Relaxed crystal structures

Ba2YMn3O8 (P4/mmm), relaxed in r2SCAN:
{"group": "P4/mmm", "cell": {"a": 3.914, "c": 11.522}, "sites": [["Ba", "2g", 0, 0, 0.3331], ["Y", "1a", 0, 0, 0], ["Mn", "1d", 0.5, 0.5, 0.5], ["Mn", "2h", 0.5, 0.5, 0.1554], ["O", "2e", 0, 0.5, 0.5], ["O", "2h", 0.5, 0.5, 0.3277], ["O", "4i", 0, 0.5, 0.1215]]}

MnFeO2 (Cc), relaxed in r2SCAN:
{"group": "Cc", "cell": {"a": 6.604, "b": 6.652, "c": 5.326, "beta": 125.09}, "sites": [["Mn", "4a", 0, 0.1289, 0], ["Fe", "4a", 0.0491, 0.4132, 0.519], ["O", "4a", 0.3705, 0.1247, 0.2346], ["O", "4a", 0.3957, 0.3592, 0.7914]]}

NaMn2GaO4 (I-42m), relaxed in r2SCAN:
{"group": "I-42m", "cell": {"a": 4.865, "c": 8.771}, "sites": [["Ga", "2a", 0, 0, 0], ["Na", "2b", 0, 0, 0.5], ["Mn", "4d", 0, 0.5, 0.25], ["O", "8i", 0.2148, 0.2148, 0.1276]]}

NaMn2GaO4 (I-42m), relaxed in r2SCAN+U:
{"group": "I-42m", "cell": {"a": 4.917, "c": 8.708}, "sites": [["Ga", "2a", 0, 0, 0], ["Na", "2b", 0, 0, 0.5], ["Mn", "4d", 0, 0.5, 0.25], ["O", "8i", 0.2144, 0.2144, 0.1265]]}

Na2Mn8O9 (I-4m2), relaxed in r2SCAN:
{"group": "I-4m2", "cell": {"a": 3.457, "c": 40.606}, "sites": [["Na", "2a", 0, 0, 0], ["Na", "2b", 0, 0, 0.5], ["Mn", "4e", 0, 0, 0.4337], ["Mn", "4e", 0, 0, 0.1179], ["Mn", "4e", 0, 0, 0.3291], ["Mn", "4e", 0, 0, 0.2236], ["O", "4f", 0, 0.5, 0.0354], ["O", "4f", 0, 0.5, 0.9081], ["O", "4f", 0, 0.5, 0.1445], ["O", "4f", 0, 0.5, 0.8028], ["O", "2c", 0, 0.5, 0.25]]}

NaMn2FeO4 (I-42m), relaxed in r2SCAN:
{"group": "I-42m", "cell": {"a": 4.87, "c": 8.684}, "sites": [["Fe", "2a", 0, 0, 0], ["Na", "2b", 0, 0, 0.5], ["Mn", "4d", 0, 0.5, 0.25], ["O", "8i", 0.2179, 0.2179, 0.1322]]}

NaMn2AlO4 (I-42m), relaxed in r2SCAN:
{"group": "I-42m", "cell": {"a": 4.863, "c": 8.446}, "sites": [["Al", "2a", 0, 0, 0], ["Na", "2b", 0, 0, 0.5], ["Mn", "4d", 0, 0.5, 0.25], ["O", "8i", 0.2075, 0.2075, 0.124]]}

Mn6CrO7 (I-4m2), relaxed in r2SCAN:
{"group": "I-4m2", "cell": {"a": 3.338, "c": 31.764}, "sites": [["Cr", "2a", 0, 0, 0], ["Mn", "4e", 0, 0, 0.4297], ["Mn", "4e", 0, 0, 0.1423], ["Mn", "4e", 0, 0, 0.2859], ["O", "4f", 0, 0.5, 0.034], ["O", "4f", 0, 0.5, 0.8937], ["O", "4f", 0, 0.5, 0.1781], ["O", "2d", 0, 0.5, 0.75]]}

NaMn2GaO4 (Pc), relaxed in r2SCAN:
{"group": "Pn", "cell": {"a": 6.68, "b": 5.83, "c": 5.355, "beta": 90.04}, "sites": [["Ga", "2a", 0.125, 0.836, 0], ["Na", "2a", 0.3762, 0.3303, -0.0095], ["Mn", "2a", 0.6273, 0.828, -0.0068], ["Mn", "2a", 0.8772, 0.3248, -0.0032], ["O", "2a", 0.147, 0.8516, 0.344], ["O", "2a", 0.6056, 0.8716, 0.369], ["O", "2a", 0.3954, 0.3331, 0.425], ["O", "2a", 0.8573, 0.2964, 0.3758]]}

NaMn2GaO4 (I-4), relaxed in r2SCAN:
{"group": "I-4", "cell": {"a": 4.68, "c": 9.439}, "sites": [["Ga", "2a", 0, 0, 0], ["Mn", "2b", 0, 0, 0.5], ["Na", "2c", 0, 0.5, 0.25], ["Mn", "2d", 0, 0.5, 0.75], ["O", "8g", 0.2525, 0.2134, 0.1092]]}

NaMn2GaO4 (Pmn21), relaxed in r2SCAN:
{"group": "Pmn2_1", "cell": {"a": 6.862, "b": 5.714, "c": 5.343}, "sites": [["Ga", "2a", 0, 0.8221, 0], ["Na", "2a", 0, 0.1607, 0.4879], ["Mn", "4b", 0.2457, 0.3342, -0.0054], ["O", "2a", 0, 0.7845, 0.3453], ["O", "2a", 0, 0.1392, 0.9252], ["O", "4b", 0.2836, 0.3297, 0.3725]]}
